Relaxed structures from a DFT study of C on Ga's site at the As core of the 30° Shockley partial in GaAs (F-43m)

They can include metastable forms and reference structures, such as a clean host or a free molecule. Learned potentials proposed many of the starting structures, and made any amorphous part.

The host after the guest has left (288 As and 288 Ga atoms), relaxed in r2SCAN:
576
Lattice="21.4436 -19.6645 0.9696 20.3312 19.6645 -0.8532 0 0 16.0337" pbc="T T T"
As 12.495 9.406 -0.357
Ga 28.729 10.25 -0.287
As 17.185 6.124 -0.183
As 24.153 6.128 -0.153
Ga 19.506 6.936 -0.151
Ga 26.46 6.948 -0.205
As 19.486 9.393 -0.164
As 26.43 9.402 -0.21
Ga 14.827 10.212 -0.232
Ga 21.804 10.209 -0.158
As 14.853 12.674 -0.203
Ga 24.128 13.49 -0.151
Ga 17.241 3.667 -0.116
Ga 24.219 3.674 -0.099
As 21.813 12.667 -0.121
Ga 17.183 13.484 -0.131
As 24.171 15.947 -0.067
As 17.246 15.941 -0.042
Ga 19.574 16.773 -0.017
Ga 15.044 0.399 0.064
Ga 26.861 -2.86 0.237
As 12.727 -0.43 0.166
Ga 12.923 -2.873 0.278
As 29.297 -6.935 0.405
As 31.643 -3.585 0.397
Ga 10.674 -6.127 0.47
Ga 31.625 -6.068 0.498
As 10.626 -3.667 0.485
As 8.383 -6.977 0.597
Ga 6.161 -2.904 0.727
Ga 33.999 -2.808 0.864
As 6.334 -0.441 0.915
Ga 4.044 0.419 0.976
As 41.191 -0.427 1.112
Ga 38.913 0.416 1.173
As 4.244 2.878 1.218
As 34.166 -0.367 1.291
Ga 6.597 3.69 1.296
As 6.645 6.149 1.386
Ga 34.49 3.749 1.51
As 34.529 6.189 1.538
Ga 8.99 6.93 1.561
Ga 11.329 10.254 1.62
As 11.377 2.78 1.708
As 32.191 2.995 1.679
As 13.674 6.109 1.727
Ga 29.908 7.001 1.671
As 29.891 9.438 1.689
Ga 13.713 3.641 1.805
As 27.621 6.137 1.79
Ga 16.003 6.931 1.807
As 15.994 9.393 1.785
As 22.959 9.389 1.842
Ga 18.319 10.207 1.838
Ga 25.268 10.203 1.805
As 25.259 12.652 1.842
As 18.434 2.855 1.904
As 25.381 2.856 1.911
Ga 20.744 3.669 1.917
Ga 27.679 3.681 1.851
As 20.678 6.123 1.86
Ga 22.99 6.936 1.852
As 18.337 12.666 1.875
Ga 20.658 13.486 1.891
As 16.299 -0.424 2.038
As 23.217 -0.421 2.045
As 30.043 -0.408 1.954
Ga 18.586 0.404 2.027
Ga 25.518 0.402 2.009
As 20.709 15.944 1.977
Ga 23.027 16.78 1.955
As 18.728 -16.786 2.216
Ga 21.043 -15.956 2.184
As 21.044 -3.687 2.184
Ga 16.406 -2.875 2.189
Ga 23.357 -2.874 2.19
Ga 11.612 0.367 2.238
As 21.11 -13.501 2.26
Ga 16.501 -12.669 2.314
Ga 23.433 -12.684 2.272
As 16.505 -10.22 2.333
As 23.454 -10.227 2.296
Ga 18.815 -9.407 2.292
Ga 25.781 -9.418 2.345
As 18.792 -6.954 2.268
As 25.771 -6.959 2.311
Ga 14.161 -6.161 2.325
Ga 21.104 -6.141 2.257
As 14.116 -3.712 2.256
As 28.053 -3.679 2.286
Ga 30.373 -2.821 2.323
Ga 11.879 -9.445 2.423
As 11.867 -7.01 2.413
Ga 28.096 -6.137 2.382
Ga 32.169 0.655 2.384
As 30.452 -10.256 2.489
As 32.792 -6.933 2.538
Ga 7.232 -6.204 2.631
Ga 9.53 -3.001 2.607
As 7.228 -3.768 2.72
Ga 35.133 -6.151 2.76
As 35.188 -3.692 2.849
Ga 37.542 -2.892 2.94
As 2.834 -0.416 2.948
Ga 0.551 0.42 3.02
Ga 7.345 0.42 3.002
As 37.783 -0.438 3.162
As 9.522 -0.62 3.271
Ga 35.502 0.366 3.263
As 7.758 2.846 3.315
As 35.617 2.853 3.467
Ga 10.153 3.591 3.637
As 10.155 6.076 3.605
Ga 33.378 7.003 3.558
Ga 31.085 3.852 3.693
As 31.05 6.266 3.681
Ga 12.487 6.928 3.703
As 12.492 9.405 3.651
Ga 28.733 10.214 3.72
As 14.945 2.847 3.84
As 28.842 2.863 3.844
As 17.193 6.129 3.824
Ga 26.461 6.945 3.802
As 19.487 9.393 3.844
As 26.428 9.393 3.798
Ga 14.823 10.217 3.777
As 14.845 12.682 3.808
As 21.913 2.851 3.932
Ga 17.256 3.676 3.888
Ga 24.215 3.668 3.91
As 24.155 6.122 3.854
Ga 19.511 6.939 3.857
Ga 21.803 10.207 3.851
As 21.807 12.662 3.887
Ga 17.177 13.487 3.882
Ga 24.118 13.481 3.861
As 24.144 15.934 3.94
Ga 15.205 0.405 4.046
Ga 22.049 0.398 4.037
Ga 28.914 0.382 3.979
As 17.234 15.945 3.978
Ga 19.564 16.777 3.995
As 12.96 -0.464 4.127
As 19.75 -0.417 4.051
As 26.629 -0.422 4.056
As 22.187 -16.783 4.181
Ga 17.578 -15.963 4.236
Ga 24.523 -15.957 4.194
As 17.573 -3.689 4.201
As 24.533 -3.693 4.219
Ga 19.874 -2.869 4.176
As 17.643 -13.505 4.304
As 24.591 -13.5 4.278
Ga 19.954 -12.684 4.271
As 19.97 -10.228 4.295
Ga 15.347 -9.41 4.346
Ga 22.288 -9.414 4.297
As 15.325 -6.963 4.326
As 22.27 -6.958 4.272
Ga 17.629 -6.141 4.271
Ga 24.591 -6.148 4.3
Ga 12.985 -2.924 4.278
Ga 26.851 -2.867 4.254
Ga 26.928 -12.696 4.355
As 13.042 -10.225 4.424
As 26.955 -10.23 4.365
As 29.299 -6.935 4.413
As 31.657 -3.584 4.403
Ga 29.289 -9.411 4.468
Ga 10.735 -6.306 4.462
Ga 31.628 -6.068 4.505
As 10.754 -3.9 4.474
As 8.396 -7.014 4.606
Ga 6.111 -2.891 4.745
Ga 34.036 -2.847 4.859
As 6.156 -0.428 4.938
Ga 32.248 0.651 4.868
Ga 3.918 0.435 4.998
As 41.166 -0.421 5.134
Ga 38.873 0.414 5.212
As 4.227 2.88 5.231
As 34.37 -0.433 5.288
Ga 6.6 3.664 5.323
As 6.644 6.129 5.402
Ga 34.509 3.754 5.485
As 34.536 6.192 5.541
As 32.226 2.975 5.644
Ga 8.988 6.923 5.576
Ga 11.327 10.252 5.629
As 11.428 2.798 5.7
As 13.688 6.125 5.731
Ga 29.904 7.007 5.715
As 29.893 9.44 5.718
As 9.581 -0.633 5.83
Ga 13.742 3.665 5.807
Ga 27.67 3.685 5.831
As 27.617 6.139 5.801
Ga 16.013 6.941 5.813
As 15.999 9.399 5.791
Ga 18.323 10.208 5.846
Ga 25.273 10.208 5.813
As 25.268 12.658 5.846
As 18.439 2.857 5.914
As 25.375 2.856 5.92
Ga 20.747 3.671 5.927
As 20.682 6.125 5.868
Ga 22.993 6.939 5.858
As 22.963 9.392 5.85
As 18.338 12.664 5.881
Ga 20.657 13.483 5.9
As 30.237 -0.352 5.952
Ga 25.482 0.401 6.044
As 20.705 15.939 5.984
Ga 23.018 16.775 5.965
As 16.324 -0.421 6.077
As 23.193 -0.423 6.067
Ga 11.779 0.377 6.08
Ga 18.606 0.407 6.053
As 18.717 -16.787 6.229
Ga 21.036 -15.957 6.195
As 21.04 -3.687 6.197
Ga 16.421 -2.874 6.204
Ga 23.351 -2.875 6.202
As 21.107 -13.501 6.271
Ga 16.506 -12.665 6.321
Ga 23.431 -12.684 6.284
As 16.506 -10.218 6.344
As 23.455 -10.225 6.307
Ga 18.814 -9.405 6.302
As 18.79 -6.953 6.281
As 25.778 -6.952 6.321
Ga 14.169 -6.167 6.341
Ga 21.101 -6.141 6.268
As 14.136 -3.717 6.284
As 28.074 -3.66 6.292
Ga 30.4 -2.785 6.323
Ga 25.784 -9.414 6.357
Ga 28.106 -6.123 6.39
Ga 9.581 -3.027 6.433
As 30.45 -10.262 6.499
Ga 11.889 -9.466 6.461
As 11.886 -7.039 6.464
As 32.788 -6.935 6.549
Ga 7.242 -6.186 6.626
As 7.256 -3.746 6.697
Ga 35.127 -6.151 6.779
As 35.173 -3.69 6.884
Ga 7.489 0.358 6.896
Ga 37.522 -2.879 6.959
As 2.8 -0.426 6.979
Ga 0.535 0.424 7.041
As 37.701 -0.418 7.208
Ga 35.404 0.447 7.346
As 7.813 2.796 7.313
As 35.596 2.906 7.488
Ga 10.189 3.574 7.644
As 10.167 6.066 7.607
Ga 33.38 6.976 7.574
Ga 31.085 3.729 7.682
As 31.071 6.178 7.682
Ga 12.491 6.929 7.709
As 12.494 9.405 7.658
Ga 28.73 10.249 7.728
As 14.941 2.854 7.848
As 28.812 2.884 7.844
As 17.194 6.13 7.832
Ga 26.46 6.947 7.812
As 26.432 9.4 7.807
Ga 14.826 10.213 7.785
As 14.851 12.674 7.814
Ga 28.995 0.44 7.916
As 21.916 2.854 7.944
Ga 17.254 3.675 7.897
Ga 24.219 3.675 7.92
As 24.154 6.128 7.865
Ga 19.512 6.941 7.865
As 19.489 9.396 7.853
Ga 21.805 10.211 7.859
As 21.812 12.667 7.895
Ga 17.181 13.484 7.887
Ga 24.126 13.491 7.865
As 24.167 15.944 7.94
As 26.693 -0.41 8.036
Ga 15.132 0.404 8.047
As 17.242 15.941 7.977
Ga 19.569 16.773 8.003
As 12.86 -0.437 8.13
As 19.751 -0.417 8.078
Ga 22.042 0.401 8.061
As 22.187 -16.782 8.19
Ga 24.523 -15.956 8.209
As 17.573 -3.69 8.221
As 24.539 -3.685 8.227
Ga 19.873 -2.87 8.191
Ga 17.576 -15.956 8.251
As 17.64 -13.499 8.317
As 24.591 -13.5 8.29
Ga 19.953 -12.682 8.283
As 19.97 -10.224 8.306
Ga 22.288 -9.411 8.306
As 15.324 -6.966 8.346
As 22.272 -6.954 8.282
Ga 17.627 -6.142 8.285
Ga 24.593 -6.142 8.307
Ga 12.954 -2.893 8.268
Ga 26.859 -2.859 8.256
Ga 26.932 -12.704 8.367
As 26.956 -10.236 8.373
Ga 15.345 -9.415 8.36
As 29.295 -6.937 8.422
As 31.643 -3.586 8.415
As 13.045 -10.25 8.451
Ga 29.288 -9.412 8.476
Ga 10.715 -6.2 8.452
Ga 31.624 -6.069 8.515
As 10.693 -3.772 8.454
As 8.396 -6.981 8.61
Ga 6.144 -2.868 8.736
Ga 33.998 -2.809 8.882
As 6.282 -0.418 8.906
Ga 4.002 0.411 8.97
As 41.178 -0.428 9.143
Ga 38.901 0.416 9.2
As 4.246 2.866 9.231
As 34.165 -0.367 9.31
Ga 6.627 3.625 9.322
As 6.657 6.105 9.401
Ga 34.49 3.75 9.534
As 34.529 6.191 9.569
Ga 8.994 6.918 9.576
Ga 11.328 10.252 9.636
As 9.433 -0.58 9.719
As 11.42 2.79 9.717
As 32.191 2.995 9.699
As 13.686 6.124 9.739
Ga 29.908 7.006 9.689
As 29.892 9.445 9.707
Ga 13.728 3.661 9.817
As 27.622 6.14 9.808
Ga 16.011 6.941 9.821
As 15.999 9.401 9.802
Ga 25.272 10.213 9.819
As 18.433 2.858 9.924
As 25.38 2.858 9.929
Ga 20.742 3.671 9.935
Ga 27.678 3.683 9.87
As 20.68 6.125 9.877
Ga 22.991 6.94 9.869
As 22.963 9.393 9.859
Ga 18.323 10.212 9.854
As 18.34 12.67 9.892
As 25.269 12.662 9.852
Ga 20.66 13.489 9.907
As 30.043 -0.408 9.972
Ga 25.516 0.404 10.031
As 20.714 15.946 9.994
Ga 23.034 16.781 9.965
As 16.284 -0.415 10.076
As 23.214 -0.419 10.073
Ga 11.613 0.344 10.102
Ga 18.574 0.407 10.06
As 18.724 -16.787 10.235
Ga 21.039 -15.956 10.203
As 21.041 -3.684 10.21
Ga 16.397 -2.868 10.211
Ga 23.354 -2.872 10.211
As 21.109 -13.501 10.279
Ga 16.5 -12.666 10.337
Ga 23.432 -12.684 10.293
As 23.454 -10.227 10.315
Ga 18.813 -9.404 10.314
As 18.789 -6.95 10.295
As 25.771 -6.96 10.328
Ga 14.154 -6.144 10.347
Ga 21.101 -6.139 10.278
As 14.106 -3.694 10.284
As 28.052 -3.68 10.303
Ga 30.372 -2.821 10.34
As 16.504 -10.216 10.359
Ga 25.782 -9.419 10.362
Ga 28.096 -6.137 10.399
Ga 32.169 0.655 10.402
As 30.452 -10.265 10.503
Ga 11.878 -9.428 10.457
As 11.861 -6.99 10.452
Ga 9.536 -2.871 10.462
As 32.792 -6.935 10.555
Ga 7.24 -6.171 10.636
As 7.253 -3.738 10.708
Ga 35.132 -6.152 10.777
As 35.188 -3.693 10.867
Ga 37.543 -2.893 10.961
As 2.842 -0.419 10.965
Ga 7.612 0.341 11.005
Ga 0.553 0.42 11.048
As 37.781 -0.44 11.188
Ga 35.499 0.364 11.285
As 7.81 2.806 11.346
As 35.618 2.851 11.487
Ga 10.174 3.592 11.645
As 10.169 6.078 11.616
Ga 33.374 7.02 11.584
Ga 31.086 3.856 11.711
As 31.05 6.272 11.699
Ga 12.493 6.935 11.716
As 12.496 9.41 11.667
Ga 28.734 10.237 11.733
As 17.19 6.129 11.841
Ga 26.462 6.953 11.818
As 26.431 9.404 11.813
Ga 14.827 10.221 11.794
As 14.849 12.685 11.825
As 14.931 2.854 11.858
As 28.843 2.866 11.861
Ga 17.246 3.673 11.906
Ga 24.214 3.671 11.927
As 24.156 6.126 11.872
Ga 19.509 6.939 11.874
As 19.489 9.395 11.861
Ga 21.805 10.211 11.866
As 21.813 12.667 11.902
Ga 17.181 13.489 11.9
Ga 24.126 13.492 11.87
As 24.167 15.946 11.95
Ga 28.916 0.384 11.996
As 21.91 2.853 11.952
As 17.242 15.947 11.997
Ga 19.574 16.778 12.016
As 12.82 -0.426 12.132
As 19.731 -0.414 12.083
As 26.632 -0.421 12.073
Ga 15.098 0.403 12.055
Ga 22.035 0.4 12.062
As 22.193 -16.784 12.196
Ga 24.533 -15.963 12.206
As 17.556 -3.679 12.228
As 24.534 -3.692 12.237
Ga 19.861 -2.866 12.199
Ga 17.579 -15.964 12.256
As 17.645 -13.506 12.323
As 24.596 -13.505 12.293
Ga 19.955 -12.685 12.291
As 19.972 -10.228 12.313
Ga 22.289 -9.414 12.314
As 22.271 -6.958 12.289
Ga 17.618 -6.132 12.294
Ga 24.592 -6.147 12.316
Ga 12.93 -2.875 12.282
Ga 26.852 -2.867 12.272
Ga 26.938 -12.708 12.361
As 26.959 -10.239 12.376
Ga 15.341 -9.394 12.368
As 15.311 -6.945 12.353
As 29.3 -6.938 12.429
As 31.657 -3.586 12.419
As 13.033 -10.202 12.459
Ga 29.291 -9.415 12.482
Ga 10.701 -6.169 12.461
Ga 31.629 -6.07 12.521
As 10.663 -3.741 12.457
As 8.395 -6.988 12.615
Ga 6.142 -2.869 12.741
Ga 34.035 -2.848 12.877
As 6.282 -0.415 12.935
Ga 32.248 0.652 12.885
Ga 4.007 0.418 12.981
As 41.179 -0.421 13.162
Ga 38.882 0.412 13.235
As 4.244 2.872 13.238
As 34.367 -0.435 13.308
Ga 6.613 3.66 13.318
As 6.651 6.128 13.41
Ga 34.509 3.755 13.501
As 34.537 6.194 13.556
Ga 8.993 6.924 13.584
Ga 11.329 10.253 13.646
As 11.41 2.802 13.723
As 32.226 2.977 13.66
As 13.684 6.126 13.748
Ga 29.905 7.018 13.73
As 29.888 9.456 13.732
As 9.424 -0.56 13.848
Ga 13.72 3.664 13.825
Ga 27.672 3.689 13.847
As 27.618 6.146 13.817
Ga 16.009 6.94 13.829
As 15.999 9.4 13.808
Ga 25.27 10.209 13.829
As 18.425 2.855 13.933
As 25.376 2.858 13.936
Ga 20.739 3.667 13.945
As 20.676 6.122 13.886
Ga 22.989 6.937 13.875
As 22.96 9.391 13.867
Ga 18.324 10.209 13.862
As 18.344 12.667 13.898
As 25.264 12.659 13.861
Ga 20.664 13.488 13.916
As 30.238 -0.352 13.968
As 20.723 15.945 14.002
Ga 23.044 16.781 13.978
As 16.238 -0.411 14.101
As 23.195 -0.423 14.082
Ga 11.607 0.363 14.118
Ga 18.547 0.403 14.073
Ga 25.484 0.403 14.06
As 18.724 -16.788 14.246
Ga 21.043 -15.961 14.212
As 21.039 -3.687 14.212
Ga 16.381 -2.863 14.225
Ga 23.351 -2.875 14.218
As 21.112 -13.504 14.287
Ga 16.506 -12.663 14.337
Ga 23.436 -12.687 14.298
As 23.458 -10.227 14.321
Ga 18.815 -9.404 14.318
As 18.789 -6.952 14.295
As 25.78 -6.953 14.334
Ga 21.101 -6.141 14.283
As 14.083 -3.683 14.3
As 28.076 -3.661 14.307
Ga 30.401 -2.785 14.339
As 16.506 -10.215 14.358
Ga 25.786 -9.415 14.366
Ga 14.142 -6.134 14.362
Ga 28.108 -6.124 14.405
As 30.453 -10.261 14.514
Ga 11.866 -9.396 14.478
As 11.836 -6.947 14.48
Ga 9.521 -2.865 14.479
As 32.79 -6.934 14.566
Ga 7.236 -6.182 14.639
As 7.25 -3.748 14.712
Ga 35.129 -6.15 14.796
As 35.175 -3.69 14.9
Ga 37.524 -2.879 14.977
As 2.873 -0.418 14.986
Ga 7.567 0.394 15.005
Ga 0.587 0.419 15.054
As 37.702 -0.418 15.225
As 7.78 2.841 15.35
Ga 35.406 0.446 15.36
As 35.599 2.904 15.501
Ga 10.155 3.59 15.645
As 10.163 6.077 15.629
Ga 33.377 6.984 15.579
Ga 31.085 3.73 15.697
As 31.07 6.181 15.695
Ga 12.489 6.929 15.727
Ga 28.996 0.44 15.932
As 14.919 2.848 15.868
As 28.812 2.886 15.859
As 26.696 -0.41 16.049
As 21.915 2.852 15.959
As 19.742 -0.419 16.076
Ga 22.037 0.399 16.068
As 22.198 -16.784 16.206
Ga 24.533 -15.961 16.215
As 17.564 -3.689 16.224
As 24.542 -3.687 16.241
Ga 19.867 -2.872 16.202
Ga 17.58 -15.957 16.266
As 17.643 -13.5 16.33
As 24.596 -13.502 16.303
Ga 19.956 -12.683 16.296
As 19.973 -10.226 16.319
Ga 22.291 -9.412 16.32
As 15.318 -6.962 16.348
As 22.275 -6.955 16.295
Ga 17.623 -6.142 16.296
Ga 24.596 -6.145 16.321
Ga 26.931 -12.693 16.369
As 13.039 -10.238 16.444
As 26.956 -10.229 16.385
Ga 15.343 -9.411 16.37
Ga 29.289 -9.411 16.49
